Relaxed structures: In0.6875Al0.3125As0.875Sb0.125/In0.9375Al0.0625As on In0.9375Al0.0625As(001)

Each layer is strained to the substrate's lattice, and an alloy is one quasirandom cell.

Bulk In0.6875Al0.3125As0.875Sb0.125, strained in its (001) plane (5 Al, 14 As, 11 In and 2 Sb atoms), relaxed in r2SCAN+rVV10:
32
Lattice="8.5701 0 0 0 8.5701 0 0 0 11.9043" pbc="T T T"
Al 4.17 4.28 0.565
In 4.263 0.012 0.665
In 0.115 4.36 0.672
In 0.013 8.501 0.755
As 2.272 4.29 2.145
Sb 6.322 4.303 2.111
As 6.417 8.549 2.238
As 2.15 8.559 2.26
In 2.141 2.174 3.719
In 6.447 2.099 3.794
In 2.154 6.391 3.753
In 6.433 6.467 3.833
As 4.264 2.129 5.253
As 0.036 2.241 5.326
As 4.271 6.437 5.29
As 0.025 6.332 5.363
In 0.035 0.02 6.803
In 4.25 0.003 6.775
Al 0.02 4.267 6.775
In 4.264 4.278 6.757
As 6.509 4.199 8.158
As 2.058 4.297 8.249
As 6.398 0.084 8.272
As 2.171 8.557 8.362
Al 2.229 2.161 9.575
Al 6.317 2.178 9.584
Al 2.145 6.411 9.643
In 6.419 6.391 9.664
Sb 8.567 2.123 10.974
As 4.259 2.236 11.017
As 0.113 6.452 11.031
As 4.164 6.342 11.091

A superlattice of the two layers (7 Al, 45 As, 41 In and 3 Sb atoms), relaxed in r2SCAN:
96
Lattice="8.5701 0 0 0 8.5701 0 0 0 36.034" pbc="T T T"
In 0.093 4.281 0.646
In 8.568 0.003 0.74
Al 4.171 4.283 0.662
In 4.274 0.004 0.809
As 2.228 4.291 2.166
Sb 6.343 4.278 2.157
As 6.455 0.005 2.303
As 2.104 8.563 2.296
In 2.131 2.179 3.746
In 2.118 6.39 3.773
In 6.467 6.462 3.849
In 6.452 2.106 3.866
As 4.251 2.131 5.281
As 4.271 6.438 5.267
As 0.046 2.245 5.37
As 0.024 6.333 5.407
In 0.037 0.023 6.829
Al 0.022 4.269 6.799
In 4.257 4.293 6.76
In 4.245 8.56 6.778
As 6.505 4.202 8.155
As 6.393 0.082 8.278
As 2.057 4.302 8.253
As 2.175 8.553 8.373
Al 2.228 2.166 9.566
Al 6.318 2.183 9.572
Al 2.142 6.406 9.641
In 6.426 6.387 9.66
Sb 8.567 2.13 10.966
As 4.261 2.248 10.984
As 0.117 6.447 11.031
As 4.165 6.331 11.064
Al 4.172 4.277 12.443
In 4.264 0.015 12.496
In 0.121 4.359 12.582
In 0.018 8.504 12.645
As 2.292 4.282 14.036
Sb 6.311 4.307 13.997
As 6.388 8.543 14.075
As 2.186 8.566 14.107
In 6.418 2.075 15.636
In 2.183 2.154 15.596
In 2.21 6.411 15.603
In 6.384 6.489 15.697
As 0.026 2.14 17.106
As 0.036 6.425 17.109
As 4.286 2.126 17.169
As 4.267 6.443 17.228
In 0.038 0.001 18.643
In 0.01 4.28 18.643
In 4.262 0.019 18.725
In 4.289 4.265 18.69
As 2.126 0.02 20.236
As 6.457 0.006 20.168
As 2.136 4.265 20.198
As 6.448 4.277 20.178
In 6.443 2.138 21.706
In 2.141 6.418 21.705
In 6.439 6.431 21.682
In 2.136 2.153 21.773
As 4.297 6.425 23.202
As 8.567 6.424 23.214
As 4.317 2.144 23.256
As 8.546 2.145 23.275
In 4.316 4.308 24.756
In 8.544 4.31 24.763
In 4.314 8.546 24.752
In 8.546 8.544 24.758
As 2.144 4.287 26.235
As 2.145 8.568 26.23
As 6.431 4.391 26.33
As 6.43 8.464 26.326
In 2.136 2.139 27.742
In 6.434 2.142 27.731
In 2.139 6.43 27.746
Al 6.432 6.428 27.738
As 4.393 6.425 29.138
As 4.29 2.145 29.231
As 8.461 6.434 29.161
As 8.564 2.136 29.259
In 4.305 4.311 30.708
In 8.543 4.312 30.727
In 4.32 8.545 30.696
In 8.527 8.542 30.752
As 2.148 4.309 32.208
As 2.165 8.547 32.189
As 6.413 4.288 32.264
As 6.394 8.566 32.3
In 2.168 2.13 33.696
In 2.168 6.441 33.744
In 6.387 2.159 33.8
In 6.385 6.41 33.805
As 0.027 2.115 35.212
As 0.014 6.453 35.229
As 4.239 2.212 35.34
As 4.25 6.359 35.358
